Relaxed structures from a DFT study of the aqueous equilibrium [WO(OH)3(H2O)2] ⇌ [WO(OH)4(H2O)]⁻ + H⁺

They can include metastable forms and fragments. Learned potentials proposed many of the starting structures.

A dissolved species (5 H, 5 O and 1 W atoms, doublet), relaxed in B3LYP-D4 in a continuum of water:
11
pbc="F F F"
W 0.203 -0.252 0.358
O 0.829 -0.37 -1.491
O 0.518 -1.663 1.306
O -1.01 1.033 1.2
O 1.661 0.957 0.818
O -1.645 -0.9 -0.572
H 1.67 0.063 -1.712
H -0.588 1.788 1.642
H 2.492 0.846 0.327
H -1.658 -1.064 -1.532
H -2.471 -0.438 -0.344

A dissolved species (7 H, 6 O and 1 W atoms, doublet), relaxed in B3LYP-D4 in a continuum of water:
14
pbc="F F F"
W -0.547 -0.437 0.491
O -0.915 -1.531 1.779
O -0.247 1.293 1.429
O -0.527 -1.6 -1.118
O 1.602 -0.827 0.567
O 0.312 1.012 -1.249
O -2.302 0.225 -0.054
H 2.2 -0.084 0.762
H 0.821 0.574 -1.95
H -2.597 1.027 0.407
H 0.864 1.749 -0.94
H 0.655 1.472 1.74
H 1.995 -1.311 -0.18
H -1.315 -1.562 -1.682

A dissolved species (5 H, 5 O and 1 W atoms, doublet), relaxed in B3LYP-D4 in a continuum of water:
11
pbc="F F F"
W -0.089 -0.307 -0.423
O -1.962 -0.798 -0.646
O -0.021 -1.528 1.106
O -0.681 1.557 -0.578
O 0.674 -0.928 -1.843
O 1.654 0.462 0.596
H -0.826 -2.047 1.269
H -2.509 -0.145 -1.113
H -0.023 2.258 -0.446
H 1.869 1.411 0.633
H 1.914 0.066 1.446

A dissolved species with 12 outer waters (31 H, 18 O and 1 W atoms, doublet), relaxed in B3LYP-D4 in a continuum of water:
50
pbc="F F F"
W -0.629 -0.752 0.469
O -1.191 -1.989 1.543
O -0.037 0.621 1.79
O -0.926 -1.681 -1.313
O 1.4 -1.528 0.385
O 0.434 0.809 -0.931
O -2.201 0.354 0.113
H 2.105 -0.827 0.267
H 0.316 0.633 -1.894
H -2.241 1.234 0.561
H 1.403 0.867 -0.769
H 0.716 0.387 2.382
H 1.518 -2.201 -0.353
H -1.864 -1.787 -1.591
O -2.93 3.63 -1.703
H -2.207 4.107 -2.138
H -2.89 2.714 -2.071
O -0.326 -0.069 -3.381
H -0.489 -0.836 -2.772
H 0.246 -0.392 -4.092
O 1.206 -3.251 -1.601
H 1.699 -3.032 -2.406
H 0.328 -2.791 -1.693
O 0.573 3.139 1.292
H 0.706 3.22 0.335
H 0.321 2.177 1.429
O 2.522 -2.442 2.815
H 2.119 -2.274 1.937
H 3.425 -2.738 2.621
O 3.124 2.278 1.996
H 3.806 2.956 2.112
H 2.281 2.758 1.807
O 2.053 0.197 3.572
H 2.63 0.84 3.112
H 2.379 -0.699 3.333
O -2.842 0.96 -2.427
H -2.036 0.77 -2.946
H -2.587 0.728 -1.492
O 3.018 0.518 -0.052
H 3.831 0.447 -0.572
H 3.193 1.166 0.679
O -3.587 -1.765 -2.267
H -3.508 -0.81 -2.484
H -3.655 -2.211 -3.125
O -1.977 -4.414 2.648
H -1.229 -5.015 2.515
H -1.681 -3.563 2.257
O -2.36 3.009 0.954
H -1.425 3.239 1.119
H -2.535 3.308 0.031

A dissolved species with 12 outer waters (31 H, 18 O and 1 W atoms, doublet), relaxed in B3LYP-D4 in a continuum of water:
50
pbc="F F F"
W -0.276 -0.774 1.244
O -0.347 -1.401 2.865
O -0.17 1.184 1.62
O -0.369 -2.462 0.167
O 1.881 -0.905 1.153
O 0.239 0.057 -0.898
O -2.16 -0.533 0.77
H 2.404 -0.066 1.005
H 0.624 -0.575 -1.556
H -2.587 0.304 1.072
H 0.759 0.896 -0.974
H 0.624 1.478 2.12
H 2.212 -1.572 0.488
H 0.472 -2.899 -0.046
O 1.531 2.449 -1.054
H 1.733 2.823 -1.924
H 0.746 2.951 -0.696
O 3.237 1.353 0.751
H 2.726 1.835 0.054
H 4.149 1.288 0.431
O -0.647 3.396 0.169
H -1.462 3.256 -0.358
H -0.573 2.58 0.735
O -3.036 2.7 -1.154
H -2.858 1.82 -1.57
H -3.641 3.17 -1.747
O -1.547 -2.198 -3.328
H -1.911 -1.359 -2.969
H -1.82 -2.864 -2.652
O -3.546 1.805 1.418
H -3.026 2.364 2.015
H -3.447 2.226 0.532
O -2.321 0.168 -1.928
H -2.55 -0.231 -1.059
H -1.359 0.311 -1.784
O 1.063 -1.715 -2.797
H 1.474 -1.328 -3.584
H 0.132 -1.959 -3.061
O 2.437 -2.757 -0.675
H 3.31 -3.135 -0.858
H 2.071 -2.451 -1.539
O 2.048 1.952 3.201
H 2.01 1.11 3.709
H 2.647 1.777 2.446
O 1.64 -0.427 4.604
H 2.382 -1.049 4.569
H 0.95 -0.828 4.031
O -2.262 -3.764 -1.175
H -1.573 -3.301 -0.618
H -2.011 -4.699 -1.163

A dissolved species with 12 outer waters (31 H, 18 O and 1 W atoms, doublet), relaxed in B3LYP-D4 in a continuum of water:
50
pbc="F F F"
W -0.206 -0.615 0.894
O -0.291 -1.668 2.257
O 0.33 1.13 1.756
O -0.646 -1.866 -0.611
O 1.87 -0.984 0.521
O 0.224 0.752 -1.045
O -2.029 0.099 0.803
H 2.486 -0.213 0.675
H 0.471 0.212 -1.83
H -2.244 0.88 1.365
H 0.911 1.457 -0.954
H 1.289 1.286 1.821
H 2.211 -1.508 -0.26
H -1.58 -1.95 -0.919
O 0.816 -4.167 -0.48
H 1.633 -3.805 -0.872
H 0.205 -3.388 -0.501
O 3.176 1.248 1.07
H 2.909 1.933 0.413
H 4.128 1.352 1.217
O 0.673 -1.264 -2.849
H 0.108 -1.633 -2.114
H 0.198 -1.433 -3.676
O -0.492 3.514 0.67
H -1.031 3.288 -0.115
H -0.267 2.64 1.078
O -3.745 0.46 -1.225
H -3.164 0.292 -0.437
H -3.274 1.195 -1.664
O 1.473 -4.615 2.16
H 1.234 -4.467 1.211
H 1.847 -5.507 2.181
O -2.79 2.323 2.339
H -2.298 3.001 1.843
H -2.199 2.118 3.101
O 1.878 2.91 -0.647
H 1.124 3.37 -0.205
H 2.152 3.475 -1.385
O -3.158 -2.144 -1.775
H -3.429 -1.192 -1.751
H -2.993 -2.339 -2.709
O -1.819 2.511 -1.694
H -1.581 2.984 -2.505
H -1.117 1.829 -1.577
O 2.761 -2.381 -1.564
H 3.672 -2.221 -1.854
H 2.17 -2.005 -2.26
O -0.861 1.513 4.156
H -0.406 2.231 4.622
H -0.332 1.363 3.329

A dissolved species with 12 outer waters (31 H, 18 O and 1 W atoms, doublet), relaxed in B3LYP-D4 in a continuum of water:
50
pbc="F F F"
W -0.969 -0.093 0.222
O -1.494 -1.205 1.46
O -1.445 1.657 1.118
O -0.26 -1.332 -1.178
O 0.99 0.037 1.029
O -0.044 1.39 -1.241
O -2.589 0.065 -0.887
H 1.425 0.885 1.327
H 0.69 1.099 -1.864
H -3.202 0.782 -0.617
H 0.171 2.288 -0.91
H -1.074 1.736 2.031
H 1.654 -0.699 0.897
H 0.681 -1.227 -1.393
O -0.445 -0.869 4.055
H -0.8 -1.054 3.159
H 0.424 -1.297 4.067
O 2.541 -2.057 0.601
H 3.141 -2.372 1.294
H 1.864 -2.777 0.457
O -1.284 -3.901 2.081
H -1.439 -2.94 1.941
H -0.893 -3.96 2.967
O 1.92 2.371 1.872
H 2.859 2.604 1.832
H 1.442 3.015 1.297
O 1.778 0.605 -2.965
H 1.195 0.105 -3.587
H 2.386 -0.067 -2.572
O 0.538 -3.736 -0.031
H -0.043 -3.912 0.744
H 0.109 -2.969 -0.479
O -3.949 2.263 0.383
H -3.038 2.176 0.768
H -3.926 3.08 -0.137
O -0.001 -0.747 -4.564
H -0.898 -0.502 -4.219
H -0.007 -0.485 -5.496
O 0.137 3.67 0.273
H -0.21 4.568 0.161
H -0.604 3.114 0.629
O -0.265 1.877 3.637
H 0.611 2.057 3.244
H -0.255 0.917 3.858
O 3.507 -1.221 -1.836
H 3.197 -1.564 -0.964
H 3.6 -2.006 -2.396
O -2.474 -0.103 -3.581
H -2.508 -0.037 -2.589
H -2.745 0.772 -3.898

A dissolved species with 12 outer waters (29 H, 17 O and 1 W atoms, doublet), relaxed in B3LYP-D4 in a continuum of water:
47
pbc="F F F"
W 0.374 -0.552 -1.249
O -1.354 -1.463 -1.454
O 0.716 -1.709 0.315
O -0.6 1.15 -1.543
O 1.278 -1.032 -2.635
O 1.725 0.689 -0.231
H 0.271 -2.591 0.405
H -2.071 -0.915 -1.835
H -1.544 1.055 -1.815
H 2.244 0.315 0.531
H 1.78 1.708 -0.237
O -0.664 -0.222 2.351
H -0.76 0.651 1.907
H -0.153 -0.765 1.714
O 0.42 3.462 -2.494
H -0.288 4.123 -2.475
H -0.009 2.612 -2.213
O -3.801 1.195 0.615
H -3.722 0.38 1.161
H -2.961 1.672 0.793
O 4.35 0.486 -1.801
H 4.706 -0.161 -1.151
H 3.428 0.605 -1.519
O 5.181 -1.373 0.127
H 5.968 -1.112 0.628
H 4.427 -1.237 0.747
O -3.219 -1.085 2.128
H -2.279 -0.807 2.3
H -3.616 -1.239 2.998
O 2.893 -0.866 1.587
H 2.108 -1.397 1.287
H 2.792 -0.739 2.543
O 1.914 3.255 -0.264
H 2.836 3.513 -0.423
H 1.424 3.488 -1.096
O -3.252 0.537 -1.959
H -3.866 0.941 -2.591
H -3.57 0.783 -1.049
O -1.177 2.15 0.953
H -0.762 3.001 1.155
H -0.877 1.908 0.043
O -0.42 -4.168 0.731
H -0.31 -4.399 1.665
H -1.365 -3.877 0.642
O -2.83 -3.051 0.202
H -2.322 -2.485 -0.431
H -3.045 -2.434 0.938

A dissolved species with 12 outer waters (29 H, 17 O and 1 W atoms, doublet), relaxed in B3LYP-D4 in a continuum of water:
47
pbc="F F F"
W -0.328 -0.242 -2.03
O -2.209 -0.427 -1.49
O 0.138 -1.336 -0.462
O -0.555 1.705 -2.08
O -0.263 -1.031 -3.564
O 1.745 0.338 -1.952
H -0.542 -1.955 -0.078
H -2.824 0.298 -1.745
H -1.292 2.049 -1.538
H 2.415 -0.413 -1.968
H 1.976 0.898 -1.154
O -3.099 -0.702 1.064
H -2.77 -0.565 0.139
H -2.551 -0.106 1.599
O 2.185 -4.278 2.038
H 2.336 -3.425 1.559
H 2.864 -4.306 2.728
O 2.483 -1.941 0.643
H 2.747 -1.195 1.204
H 1.596 -1.682 0.26
O 2.191 1.787 0.248
H 1.416 1.509 0.795
H 2.982 1.57 0.764
O -0.764 4.981 -0.077
H 0.006 4.606 -0.578
H -0.384 5.347 0.736
O -3.946 1.771 -1.661
H -3.399 2.125 -0.921
H -4.791 1.521 -1.256
O 3.549 -1.593 -1.848
H 3.337 -2.361 -2.401
H 3.298 -1.855 -0.928
O -2.132 2.605 0.235
H -1.67 3.477 0.192
H -1.5 1.992 0.667
O -1.621 -3.03 0.702
H -1.212 -3.411 1.515
H -2.226 -2.319 1.011
O -0.401 -4.17 2.907
H -0.438 -3.588 3.682
H 0.557 -4.206 2.659
O 1.198 3.732 -1.525
H 0.603 3.011 -1.85
H 1.734 3.263 -0.855
O -0.144 0.876 1.377
H -0.099 0.011 0.915
H -0.195 0.665 2.322

A dissolved species with 12 outer waters (29 H, 17 O and 1 W atoms, doublet), relaxed in B3LYP-D4 in a continuum of water:
47
pbc="F F F"
W -0.145 -0.543 -1.166
O -1.938 -0.002 -1.762
O -0.945 -2.167 -0.437
O 0.082 1.311 -0.479
O 0.74 -0.87 -2.609
O 1.302 -0.965 0.352
H -1.915 -2.229 -0.279
H -2 0.946 -2.006
H -0.519 1.973 -0.897
H 0.879 -1.178 1.248
H 1.93 -0.216 0.518
O 3.971 2.233 -1.785
H 4.305 3.131 -1.642
H 3.523 1.988 -0.939
O 2.563 1.437 0.438
H 2.687 1.897 1.283
H 1.637 1.644 0.141
O -1.004 1.151 2.075
H -0.544 1.318 1.217
H -0.939 1.976 2.579
O 2.21 -3.267 2.576
H 1.676 -2.503 2.867
H 2.339 -3.802 3.374
O 0.1 -4.279 0.956
H -0.168 -3.513 0.391
H 0.896 -3.974 1.445
O -1.734 -3.265 2.691
H -1.925 -3.783 3.487
H -1.115 -3.814 2.143
O -3.358 0.384 0.669
H -2.924 0.284 -0.207
H -2.628 0.679 1.254
O -1.672 2.806 -1.961
H -2.281 3.47 -1.606
H -1.095 3.275 -2.62
O 0.035 3.912 -3.741
H 0.823 3.309 -3.744
H 0.378 4.776 -3.464
O 0.178 -1.244 2.709
H -0.554 -1.902 2.764
H -0.258 -0.36 2.654
O -3.505 -2.392 0.693
H -3.54 -1.414 0.809
H -3.004 -2.719 1.472
O 2.091 2.137 -3.78
H 2.777 2.196 -3.067
H 2.589 2.164 -4.611

A dissolved species with 12 outer waters (29 H, 17 O and 1 W atoms, doublet), relaxed in B3LYP-D4 in a continuum of water:
47
pbc="F F F"
W -0.653 0.232 -1.091
O -2.509 0.119 -1.66
O -1.012 -1.111 0.322
O -0.955 2.164 -1.322
O 0.251 -0.514 -2.374
O 0.789 0.82 0.315
H -1.599 -1.861 0.065
H -3.112 -0.476 -1.164
H -0.221 2.796 -1.133
H 0.984 0.203 1.076
H 1.583 1.419 0.139
O 4.108 0.948 -2.092
H 5.066 0.832 -2.005
H 3.718 0.041 -1.97
O 2.885 -1.437 -1.696
H 1.956 -1.189 -1.872
H 2.939 -1.596 -0.723
O 0.981 4.112 -0.977
H 1.745 3.585 -0.651
H 0.758 4.713 -0.25
O 2.874 2.305 -0.161
H 3.416 1.835 -0.859
H 3.456 2.433 0.603
O -1.066 -3.047 -2.922
H -0.408 -3.742 -3.078
H -0.544 -2.229 -2.792
O -2.478 -3.288 -0.583
H -1.989 -3.293 -1.445
H -2.249 -4.118 -0.139
O -0.744 0.25 4.057
H -0.473 1.163 4.239
H -1.496 0.328 3.419
O -2.702 0.213 2.088
H -2.755 1.099 1.658
H -2.079 -0.285 1.511
O 0.868 -1.037 2.217
H 0.128 -1.32 1.623
H 0.413 -0.594 2.974
O -4.354 -1.306 0.012
H -3.992 -0.867 0.805
H -3.812 -2.116 -0.093
O 3.215 -1.885 1.022
H 2.442 -1.576 1.547
H 3.957 -1.342 1.329
O -2.776 2.67 0.751
H -2.398 3.383 1.287
H -2.152 2.566 -0.006

A dissolved species (4 H, 5 O and 1 W atoms, charge -1, doublet), relaxed in B3LYP-D4 in a continuum of water:
10
pbc="F F F"
W 0.128 0.376 -0.015
O 0.77 -0.448 1.679
O -0.923 0.001 -1.663
O 0.687 2.023 -0.079
O -1.648 0.346 0.883
O 1.496 -0.793 -0.864
H 1.619 -0.91 1.587
H -1.875 0.159 -1.559
H -1.596 0.192 1.84
H 1.342 -0.946 -1.809

A dissolved species (6 H, 6 O and 1 W atoms, charge -1, doublet), relaxed in B3LYP-D4 in a continuum of water:
13
pbc="F F F"
W 0.396 -0.631 0.48
O -0.22 0.585 1.944
O -0.351 1.594 -0.803
O 2.059 0.478 0.433
O 0.876 -2.08 1.312
O -1.55 -0.92 0.11
O 0.829 -1.023 -1.435
H -1.172 0.534 2.119
H -0.024 1.522 -1.713
H -1.316 1.553 -0.892
H 2.126 1.112 1.163
H -1.774 -1.305 -0.751
H 0.121 -1.419 -1.966

A dissolved species (6 H, 6 O and 1 W atoms, charge -1, doublet), relaxed in B3LYP-D4 in a continuum of water:
13
pbc="F F F"
W 0.835 0.273 0.169
O 1.242 -1.558 0.862
O 0.262 0.685 2.04
O -0.434 1.726 -0.369
O 0.593 -0.621 -1.607
O 2.398 1.025 0.038
O -1.557 -0.869 0.361
H 1.347 -2.227 0.168
H -0.281 1.485 2.115
H -0.668 1.768 -1.309
H 0.148 -0.1 -2.293
H -1.673 -1.426 -0.425
H -2.211 -0.161 0.25

A dissolved species (4 H, 5 O and 1 W atoms, charge -1, doublet), relaxed in B3LYP-D4 in a continuum of water:
10
pbc="F F F"
W 0.438 0.049 -0.017
O -0.57 -1.466 0.794
O -0.839 -0.005 -1.544
O 0.386 2.01 -0.358
O 0.622 0.628 1.877
O 1.977 -0.549 -0.56
H -1.108 -2.004 0.192
H -1.322 -0.835 -1.681
H 0.007 2.241 -1.221
H 0.409 -0.07 2.517

A dissolved species with 12 outer waters (28 H, 17 O and 1 W atoms, charge -1, doublet), relaxed in B3LYP-D4 in a continuum of water:
46
pbc="F F F"
W 0.446 0.793 0.593
O -1.065 1.1 -0.676
O 1.493 0.587 -1.092
O 1.627 -0.633 1.323
O -0.928 -0.041 1.801
O 0.887 2.307 1.299
H -1.981 1.14 -0.316
H -0.544 -0.58 2.524
H 2.529 -0.762 0.936
H 1.032 0.914 -1.88
O -3.725 1.209 0.226
H -3.493 1.568 1.113
H -3.716 0.239 0.371
O -2.995 -1.446 0.798
H -2.226 -0.971 1.218
H -3.405 -1.961 1.508
O 0.783 -3.106 0.253
H -0.042 -2.965 -0.276
H 0.977 -2.237 0.668
O -2.624 1.903 2.703
H -3.118 1.566 3.465
H -1.98 1.185 2.474
O -0.13 5.218 -0.493
H -0.309 4.524 -1.173
H -0.435 6.043 -0.9
O 4.129 1.097 -1.231
H 3.144 0.959 -1.239
H 4.409 0.983 -2.151
O -1.175 -0.57 -2.825
H -1.977 -0.354 -3.324
H -1.155 0.08 -2.076
O -1.542 -2.764 -1.167
H -2.123 -2.368 -0.477
H -1.416 -2.035 -1.82
O 4.143 -1.206 0.327
H 3.855 -1.939 -0.266
H 4.284 -0.434 -0.266
O 3.051 -3.234 -1.237
H 3.445 -4.11 -1.108
H 2.192 -3.261 -0.738
O 0.691 -1.557 3.653
H 1.205 -1.316 2.839
H 0.518 -2.506 3.566
O -0.577 3.19 -2.321
H -0.799 2.415 -1.741
H -1.366 3.331 -2.865

A dissolved species with 12 outer waters (28 H, 17 O and 1 W atoms, charge -1, doublet), relaxed in B3LYP-D4 in a continuum of water:
46
pbc="F F F"
W 0.862 0.427 0.543
O -0.869 0.286 -0.445
O 1.611 -0.522 -1.042
O 2.134 -0.711 1.559
O -0.226 0.349 2.218
O 1.438 2.07 0.492
H -1.676 0.51 0.07
H -0.707 -0.493 2.421
H 2.871 -1.053 1.015
H 1.196 -0.369 -1.924
O 0.834 -3.194 1.793
H 1.325 -2.343 1.849
H 0.75 -3.325 0.818
O 0.988 3.748 -1.704
H 1.795 3.733 -2.24
H 1.201 3.194 -0.92
O -0.925 1.917 -2.645
H -0.282 2.62 -2.401
H -0.972 1.355 -1.831
O -3.339 0.928 0.775
H -3.005 1.475 1.532
H -3.874 1.522 0.228
O 4.051 -1.52 -0.55
H 4.012 -2.48 -0.679
H 3.19 -1.181 -0.907
O -1.761 -2.048 -1.453
H -2.086 -1.94 -2.359
H -1.395 -1.161 -1.19
O -3.48 -1.862 0.755
H -3.537 -0.882 0.789
H -2.971 -2.033 -0.068
O 0.734 -3.198 -0.988
H 1.171 -2.317 -1.003
H -0.194 -2.967 -1.217
O -2.023 2.229 2.748
H -2.338 2.087 3.653
H -1.303 1.548 2.608
O 0.583 -0.143 -3.604
H 0.045 0.665 -3.404
H 1.295 0.164 -4.185
O -1.503 -2.037 2.714
H -2.198 -2.059 2.015
H -0.745 -2.56 2.358
O 3.341 3.798 1.586
H 2.673 3.191 1.202
H 3.308 4.582 1.02

A dissolved species with 12 outer waters (28 H, 17 O and 1 W atoms, charge -1, doublet), relaxed in B3LYP-D4 in a continuum of water:
46
pbc="F F F"
W 0.194 1.159 -0.432
O -0.811 0.59 -2.061
O 1.781 0.395 -1.387
O 1.049 0.381 1.199
O -1.503 0.746 0.519
O 0.382 2.882 -0.428
H -1.782 0.693 -2
H -1.441 0.615 1.486
H 2.026 0.343 1.154
H 1.675 0.292 -2.354
O 2.525 -2.26 -0.947
H 2.323 -1.303 -1.076
H 1.901 -2.511 -0.235
O 0.319 -2.357 0.891
H 0.574 -1.422 1.059
H -0.231 -2.316 0.068
O 0.831 -0.291 -4.063
H 0.926 -1.247 -3.868
H 0.092 0.004 -3.482
O 3.835 0.652 0.402
H 4.341 -0.174 0.418
H 3.273 0.585 -0.404
O -0.683 0.241 3.282
H 0.088 0.28 2.666
H -0.925 -0.714 3.314
O -3.551 0.841 -1.141
H -2.911 0.75 -0.382
H -4.077 0.027 -1.142
O 1.095 -2.96 -3.146
H 1.356 -3.788 -3.574
H 1.717 -2.826 -2.384
O -1.325 -2.46 3.075
H -0.74 -2.545 2.28
H -0.935 -3.045 3.741
O -1.064 -2.24 -1.516
H -1.025 -1.284 -1.73
H -0.407 -2.636 -2.128
O -4.92 3.23 -0.974
H -5.007 3.429 -0.03
H -4.449 2.363 -1.003
O -0.02 1.175 5.778
H -0.235 0.815 4.881
H 0.738 0.65 6.077
O 1.47 5.423 -0.083
H 2.431 5.298 -0.115
H 1.102 4.521 -0.206

A dissolved species with 12 outer waters (28 H, 17 O and 1 W atoms, charge -1, doublet), relaxed in B3LYP-D4 in a continuum of water:
46
pbc="F F F"
W 0.532 -0.578 0.629
O -0.899 -0.075 -0.667
O 1.589 -1.077 -0.966
O 1.438 -2.142 1.442
O -1.01 -1.113 1.788
O 1.238 0.876 1.289
H -1.807 0.02 -0.315
H -0.763 -1.678 2.55
H 2.214 -2.471 0.961
H 1.49 -0.482 -1.747
O -2.934 -2.554 0.386
H -2.485 -2.691 -0.475
H -2.247 -2.101 0.932
O -1.528 -2.385 -2.08
H -1.212 -1.541 -1.679
H -0.73 -2.927 -2.17
O -0.367 3.768 -1.083
H -0.639 3.472 -0.181
H -0.703 3.076 -1.694
O -3.772 0.012 -0.144
H -3.67 -0.964 -0.019
H -4.283 0.13 -0.958
O 4.246 -1.278 -0.505
H 4.703 -0.928 -1.284
H 3.278 -1.226 -0.728
O 0.23 -2.837 3.737
H -0.127 -3.737 3.69
H 0.818 -2.752 2.946
O -0.985 1.596 -2.747
H -1.786 1.427 -3.264
H -0.991 0.933 -2.004
O -2.681 1.033 2.215
H -2.066 0.26 2.181
H -3.242 0.88 1.428
O 2.176 2.637 -0.861
H 1.996 2.039 -0.111
H 1.327 3.13 -0.965
O -0.773 2.918 1.529
H -0.005 2.313 1.514
H -1.522 2.316 1.759
O 1.701 0.863 -2.974
H 1.972 1.505 -2.275
H 0.765 1.103 -3.14
O 4.118 0.565 1.604
H 3.159 0.74 1.591
H 4.24 -0.075 0.866

A dissolved species with 12 outer waters (30 H, 18 O and 1 W atoms, charge -1, doublet), relaxed in B3LYP-D4 in a continuum of water:
49
pbc="F F F"
W -0.133 -0.874 0.422
O -1.046 0.193 1.839
O -0.653 1.263 -0.76
O 1.536 0.214 0.791
O 0.222 -2.353 1.247
O -1.942 -1.339 -0.369
O 0.71 -1.207 -1.381
H -2.023 0.274 1.833
H -0.193 1.356 -1.635
H -1.619 1.304 -0.944
H 1.445 0.853 1.525
H -1.9 -1.982 -1.114
H 0.087 -1.163 -2.122
O 2.997 -2.77 3.519
H 3.786 -2.748 4.08
H 3.258 -2.283 2.7
O 0.862 1.587 -2.988
H 1.676 1.56 -2.415
H 0.817 2.497 -3.319
O 2.724 4.092 -0.274
H 1.772 3.993 -0.027
H 2.73 4.732 -1.002
O -3.925 0.476 1.872
H -3.921 0.745 0.93
H -3.999 -0.504 1.826
O -3.69 -2.279 1.46
H -4.42 -2.702 0.984
H -3.043 -2.004 0.755
O -1.82 -3.388 -2.287
H -1.896 -3.108 -3.211
H -0.876 -3.659 -2.182
O 3.62 -1.438 1.183
H 4.416 -0.89 1.243
H 2.874 -0.795 1.038
O 2.909 1.464 -1.212
H 2.427 0.985 -0.49
H 2.94 2.398 -0.901
O 0.86 -3.897 -1.75
H 1.415 -4.066 -2.526
H 0.95 -2.924 -1.574
O 0.564 2.088 2.857
H -0.122 1.415 2.607
H 0.46 2.766 2.157
O 0.147 3.573 0.493
H -0.548 4.242 0.403
H -0.193 2.765 0.031
O -3.371 0.829 -0.873
H -3.926 0.784 -1.665
H -2.948 -0.072 -0.772

A dissolved species with 12 outer waters (30 H, 18 O and 1 W atoms, charge -1, doublet), relaxed in B3LYP-D4 in a continuum of water:
49
pbc="F F F"
W 0.802 -0.83 0.131
O 0.464 -0.446 2.053
O -0.531 1.337 0.057
O 2.216 0.58 0.148
O 1.735 -2.304 0.207
O -1.088 -1.566 0.036
O 0.718 -0.512 -1.854
H -0.395 -0.675 2.465
H -0.476 1.703 -0.857
H -1.478 1.148 0.241
H 2.379 0.963 1.031
H -1.314 -1.902 -0.857
H 0.072 -1.081 -2.311
O 0.759 -4.334 -1.49
H 1.14 -3.668 -0.875
H 0.365 -5.004 -0.91
O 2.606 2.739 -1.495
H 2.508 1.949 -0.905
H 2.473 3.514 -0.903
O 1.007 -4.23 2.183
H 0.044 -4.039 2.154
H 1.373 -3.592 1.539
O -1.112 -2.63 -2.562
H -1.809 -3.047 -3.09
H -0.507 -3.357 -2.271
O 0.17 2.011 -2.532
H 0.377 1.041 -2.43
H 1.023 2.433 -2.26
O 0.334 3.371 1.679
H -0.033 2.652 1.105
H -0.429 3.777 2.116
O 2.04 1.534 2.978
H 1.514 2.3 2.667
H 1.438 0.77 2.788
O 2.094 4.883 0.234
H 1.405 4.415 0.768
H 1.616 5.585 -0.232
O -2.892 0.191 0.883
H -2.34 -0.555 0.515
H -3.745 0.15 0.428
O -1.654 -3.375 1.927
H -2.363 -3.967 1.635
H -1.477 -2.76 1.16
O -2.079 -0.991 3.327
H -2.54 -0.502 2.615
H -2.05 -1.912 2.986
O -0.584 2.681 -5.079
H -0.324 2.446 -4.153
H -1.45 3.105 -4.99

A dissolved species with 12 outer waters (30 H, 18 O and 1 W atoms, charge -1, doublet), relaxed in B3LYP-D4 in a continuum of water:
49
pbc="F F F"
W -0.084 0.156 0.897
O -0.709 1.867 1.73
O -0.91 1.269 -1.123
O 1.594 1.176 0.392
O 0.462 -0.753 2.262
O -2.023 -0.427 0.825
O 0.403 -1.14 -0.583
H -1.661 1.969 1.889
H -0.173 1.671 -1.633
H -1.583 1.986 -0.982
H 1.714 2.001 0.906
H -2.258 -1.06 0.129
H -0.361 -1.44 -1.111
O -1.889 -1.055 -2.399
H -1.647 -0.174 -2.041
H -1.298 -1.171 -3.178
O 1.993 -0.683 -2.741
H 1.487 -0.874 -1.909
H 2.02 0.295 -2.752
O -3.731 1.557 1.346
H -4.642 1.273 1.505
H -3.214 0.736 1.123
O -2.828 3.129 -0.668
H -3.297 2.621 0.041
H -3.456 3.181 -1.404
O 1.517 -3.377 0.418
H 1.714 -3.953 -0.336
H 1.145 -2.546 0.016
O -0.017 -1.392 -4.451
H -0.088 -0.718 -5.144
H 0.759 -1.113 -3.898
O 3.778 -0.397 0.429
H 4.545 0.176 0.28
H 2.992 0.212 0.404
O 3.79 -1.586 2.919
H 3.816 -1.156 2.03
H 4.718 -1.746 3.141
O 1.561 2.022 -2.141
H 1.909 2.919 -2.25
H 1.708 1.779 -1.185
O -2.891 -1.425 3.248
H -2.564 -1.077 2.384
H -3.583 -0.801 3.511
O 1.321 3.571 1.992
H 0.456 3.082 1.957
H 1.205 4.33 1.402
O -0.705 -4.108 1.901
H 0.092 -3.906 1.355
H -1.087 -4.9 1.496

A dissolved species with 12 outer waters (30 H, 18 O and 1 W atoms, charge -1, doublet), relaxed in B3LYP-D4 in a continuum of water:
49
pbc="F F F"
W 0.641 -0.036 0.342
O -0.123 0.686 2.025
O -0.582 2.034 -0.406
O 2.083 1.337 0.489
O 1.463 -1.473 0.9
O -1.187 -0.786 -0.114
O 1.067 -0.063 -1.634
H -1.024 0.416 2.304
H -0.437 2.201 -1.365
H -1.547 1.9 -0.281
H 2.051 1.858 1.312
H -1.226 -1.169 -1.018
H 0.519 -0.7 -2.138
O -0.788 -1.929 -2.63
H -0.606 -2.877 -2.398
H -1.363 -1.94 -3.409
O 1.309 -2.113 3.662
H 1.37 -1.868 2.715
H 0.916 -2.998 3.65
O -3.095 1.028 0.248
H -3.843 0.95 -0.363
H -2.492 0.258 0.047
O 2.667 3.293 -1.286
H 2.496 2.545 -0.655
H 2.012 3.138 -1.994
O 0.541 2.256 -2.889
H 0.193 2.15 -3.787
H 0.793 1.346 -2.577
O 1.146 2.948 2.854
H 0.963 3.569 2.116
H 0.583 2.16 2.651
O -2.771 -0.037 2.86
H -3.113 0.395 2.05
H -2.668 -0.975 2.591
O 0.596 4.416 0.465
H 0.046 3.641 0.213
H 1.397 4.281 -0.081
O 0.14 -3.956 0.896
H 0.696 -3.148 0.878
H -0.725 -3.617 1.218
O -2.186 -2.542 1.623
H -1.857 -1.902 0.929
H -2.995 -2.927 1.255
O 3.636 0.459 -2.447
H 2.724 0.208 -2.162
H 3.69 1.4 -2.212
O -0.168 -4.425 -1.774
H -0.08 -4.3 -0.792
H -0.863 -5.09 -1.884
